Relaxed structures: In0.4375Ga0.5625As/In0.375Al0.625P on GaAs(001)

Each layer is strained to the substrate's lattice, and an alloy is one quasirandom cell.

A superlattice of the two layers (Al15As24Ga14In19P24), relaxed in r2SCAN:
96
Lattice="7.9917 0 0 0 7.9917 0 0 0 34.8079" pbc="T T T"
Ga 4.01 4.05 0.78
In 7.967 4.062 0.772
Ga 4.011 7.937 0.796
In 7.968 7.921 0.766
As 5.887 4.02 2.329
As 2.094 4.105 2.253
As 2.079 7.886 2.274
As 5.905 7.973 2.35
Ga 5.936 2.015 3.743
In 2.036 2.012 3.771
Ga 2.049 5.982 3.772
Ga 5.946 5.983 3.771
As 7.99 5.919 5.118
As 7.872 2.091 5.214
As 4.001 5.994 5.249
As 4.102 1.993 5.341
Ga 4.024 4.024 6.698
Ga 7.944 4.039 6.681
Ga 4.038 7.958 6.708
In 7.954 7.968 6.712
As 1.998 3.999 8.047
As 2.109 0.005 8.15
As 5.973 4.101 8.171
As 5.885 7.894 8.272
In 2.077 2.03 9.745
In 2.061 5.969 9.745
Ga 5.934 5.974 9.746
In 5.938 2.027 9.751
As 7.888 5.988 11.159
As 0.013 2.001 11.273
As 4.105 5.975 11.38
As 4.008 2.007 11.495
In 7.951 4.029 12.846
In 7.954 7.955 12.836
Ga 4.041 4.022 12.862
Ga 4.041 7.958 12.858
As 2.099 4.095 14.301
As 2.09 7.891 14.311
As 5.908 0.011 14.443
As 5.895 3.982 14.435
In 2.048 2.004 15.832
Ga 2.056 5.985 15.808
Ga 5.943 5.986 15.826
Ga 5.934 2.004 15.888
As 0.008 5.906 17.148
As 7.908 2.082 17.315
As 3.994 5.999 17.3
As 4.071 1.987 17.467
Al 7.978 4.057 18.737
Al 4.008 4.051 18.775
Al 4.009 7.931 18.803
In 7.98 7.929 18.777
P 1.991 4.107 20.057
P 6 4.127 20.085
P 2.104 7.883 20.191
P 5.887 7.87 20.219
In 2.032 2.036 21.544
In 5.96 2.038 21.545
Al 2.026 5.955 21.564
Al 5.966 5.957 21.595
P 0.007 5.984 22.848
P 0.001 1.994 23.006
P 3.989 5.872 22.96
P 3.996 2.103 23.119
In 0.002 4.027 24.469
Al 3.994 4.022 24.467
In 0.003 7.947 24.465
In 3.994 7.951 24.465
P 2.107 4.006 25.902
P 5.886 4.007 25.899
P 1.997 7.984 26.018
P 5.996 7.983 26.016
Al 2.026 2.032 27.263
Al 5.966 2.032 27.263
Al 2.026 5.961 27.254
Al 5.966 5.961 27.255
P 0.002 2.114 28.546
P 0.001 5.873 28.501
P 3.995 2.002 28.638
P 3.995 5.989 28.594
Al 3.994 4.023 29.94
In 0.004 7.965 29.94
Al 3.994 7.964 29.933
Al 0.003 4.023 29.967
P 2.02 4.09 31.278
P 5.973 4.086 31.266
P 5.878 7.903 31.339
P 2.116 7.898 31.352
In 5.931 2.015 32.746
Al 2.051 5.979 32.732
Al 5.945 5.979 32.706
In 2.06 2.015 32.753
P 7.98 5.991 33.936
P 7.989 1.998 34.167
P 4.016 5.982 34.153
P 3.998 2.003 34.377
